Relaxed surfaces of AlNSi2C2 (Pmn21)

Miller indices refer to the conventional cell with roughly a = 3.1 Å, b = 9.2 Å, c = 4.4 Å. A slab's termination, or an adsorbate's site, needn't be the most stable one. Unless it was free, the lattice is the bulk crystal's, which may come from another functional.

A (010) slab (2 Al, 4 C, 2 N and 4 Si atoms), relaxed in r2SCAN:
12
Lattice="3.0818 0 0 0 4.3753 0 0 0 21.5901" pbc="T T F"
N 0 1.051 7.016
Al 1.541 1.965 7.169
Si 0 0.033 8.457
C 1.541 3.376 8.495
C 0 1.164 10.008
Si 1.541 2.262 10.042
Si 0 0.074 11.548
C 1.541 3.351 11.582
C 0 1.189 13.095
Si 1.541 2.22 13.133
Al 0 4.153 14.421
N 1.541 3.239 14.574

A (010) slab with O added as an adsorbate (4 Al, 8 C, 4 N, 1 O and 8 Si atoms), relaxed in r2SCAN with the first 12 atoms held:
25
Lattice="3.0818 4.3753 0 -3.0818 4.3753 0 0 0 21.5901" pbc="T T F"
N 0 1.051 5.766
N 0 5.426 5.766
Al -1.541 6.34 5.919
Al 1.541 6.34 5.919
Si 0 0.033 7.207
C -1.541 3.376 7.245
C 1.541 3.376 7.245
Si 0 4.408 7.207
C 0 1.164 8.758
Si -1.541 2.262 8.792
Si 1.541 2.262 8.792
C 0 5.539 8.758
C 1.541 3.517 10.176
C -1.542 3.334 10.321
Si 0.064 0.107 10.362
Si -0.066 4.482 10.362
C 0.041 1.231 11.824
C -0.045 5.607 11.823
Si 1.54 6.554 11.877
Si -1.543 6.384 12.633
N -1.543 3.066 13.305
N 1.538 3.585 13.366
Al -2.908 4.289 13.415
Al -0.179 4.289 13.416
O -1.542 5.418 14.082

A (010) slab with O added as an adsorbate (4 Al, 8 C, 4 N, 1 O and 8 Si atoms, net moment 0.2 μB), relaxed in r2SCAN with the first 12 atoms held:
25
Lattice="3.0818 4.3753 0 -3.0818 4.3753 0 0 0 21.5901" pbc="T T F"
N 0 1.051 5.766
N 0 5.426 5.766
Al -1.541 6.34 5.919
Al 1.541 6.34 5.919
Si 0 0.033 7.207
C -1.541 3.376 7.245
C 1.541 3.376 7.245
Si 0 4.408 7.207
C 0 1.164 8.758
Si -1.541 2.262 8.792
Si 1.541 2.262 8.792
C 0 5.539 8.758
Si -0.018 0.092 10.328
C 1.54 3.349 10.3
C -1.54 3.374 10.347
Si 0.018 4.468 10.328
C -0.026 1.219 11.8
C 0.025 5.595 11.801
Si 1.541 2.213 11.853
Si -1.541 2.318 12.003
N 1.541 3.127 13.255
N -1.542 3.616 13.293
Al 0.247 4.427 13.48
Al 2.835 4.426 13.481
O 1.541 5.415 14.26

A (010) slab with O added as an adsorbate (4 Al, 8 C, 4 N, 1 O and 8 Si atoms), relaxed in r2SCAN with the first 12 atoms held:
25
Lattice="3.0818 4.3753 0 -3.0818 4.3753 0 0 0 21.5901" pbc="T T F"
N 0 1.051 5.766
N 0 5.426 5.766
Al -1.541 6.34 5.919
Al 1.541 6.34 5.919
Si 0 0.033 7.207
C -1.541 3.376 7.245
C 1.541 3.376 7.245
Si 0 4.408 7.207
C 0 1.164 8.758
Si -1.541 2.262 8.792
Si 1.541 2.262 8.792
C 0 5.539 8.758
Si 0.006 0.071 10.286
C -1.537 3.344 10.327
C 1.533 3.372 10.301
Si -0.009 4.437 10.318
C 0.033 1.166 11.828
Si 1.524 2.268 11.821
C -0.012 5.636 11.829
Si -1.503 2.203 11.851
Al 0.054 8.494 13.151
N 1.589 3.231 13.263
O -0.208 5.411 13.285
N -1.588 3.051 13.359
Al -0.018 3.782 13.588

A (010) slab (4 Al, 8 C, 4 N and 8 Si atoms), relaxed in r2SCAN with the first 12 atoms held:
24
Lattice="3.0818 4.3753 0 -3.0818 4.3753 0 0 0 21.5901" pbc="T T F"
N 0 1.051 5.766
N 0 5.426 5.766
Al -1.541 6.34 5.919
Al 1.541 6.34 5.919
Si 0 0.033 7.207
C -1.541 3.376 7.245
C 1.541 3.376 7.245
Si 0 4.408 7.207
C 0 1.164 8.758
Si -1.541 2.262 8.792
Si 1.541 2.262 8.792
C 0 5.539 8.758
Si 0.001 0.075 10.299
C -1.541 3.352 10.332
C 1.541 3.352 10.334
Si 0 4.45 10.299
C 0.001 1.192 11.845
C 0 5.567 11.845
Si -1.541 2.221 11.883
Si 1.541 2.222 11.884
Al 0.001 4.156 13.17
Al 0 8.532 13.17
N -1.541 3.244 13.32
N 1.541 3.243 13.324

A (010) slab with S added as an adsorbate (4 Al, 8 C, 4 N, 1 S and 8 Si atoms), relaxed in r2SCAN with the first 12 atoms held:
25
Lattice="3.0818 4.3753 0 -3.0818 4.3753 0 0 0 21.5901" pbc="T T F"
N 0 1.051 5.766
N 0 5.426 5.766
Al -1.541 6.34 5.919
Al 1.541 6.34 5.919
Si 0 0.033 7.207
C -1.541 3.376 7.245
C 1.541 3.376 7.245
Si 0 4.408 7.207
C 0 1.164 8.758
Si -1.541 2.262 8.792
Si 1.541 2.262 8.792
C 0 5.539 8.758
Si 0.007 0.08 10.307
C -1.541 3.358 10.325
C 1.541 3.367 10.343
Si -0.007 4.455 10.307
C -0.014 1.182 11.831
Si 1.541 2.212 11.822
C 0.014 5.558 11.831
Si -1.541 2.242 11.876
N -1.541 3.214 13.312
N 1.541 3.204 13.437
Al -2.957 4.338 13.36
Al -0.125 4.337 13.36
S -1.541 6.157 14.62

A (010) slab with S added as an adsorbate (4 Al, 8 C, 4 N, 1 S and 8 Si atoms), relaxed in r2SCAN with the first 12 atoms held:
25
Lattice="3.0818 4.3753 0 -3.0818 4.3753 0 0 0 21.5901" pbc="T T F"
N 0 1.051 5.766
N 0 5.426 5.766
Al -1.541 6.34 5.919
Al 1.541 6.34 5.919
Si 0 0.033 7.207
C -1.541 3.376 7.245
C 1.541 3.376 7.245
Si 0 4.408 7.207
C 0 1.164 8.758
Si -1.541 2.262 8.792
Si 1.541 2.262 8.792
C 0 5.539 8.758
Si -0.003 0.076 10.308
C -1.541 3.363 10.325
C 1.541 3.355 10.329
Si 0.003 4.451 10.308
C -0.013 1.201 11.839
C 0.014 5.576 11.839
Si -1.54 6.545 11.8
Si -1.54 2.27 11.886
N 1.542 3.313 13.124
N -1.54 3.288 13.306
Al -0.031 4.275 13.285
Al 0.034 8.651 13.285
S 1.542 3.674 14.922
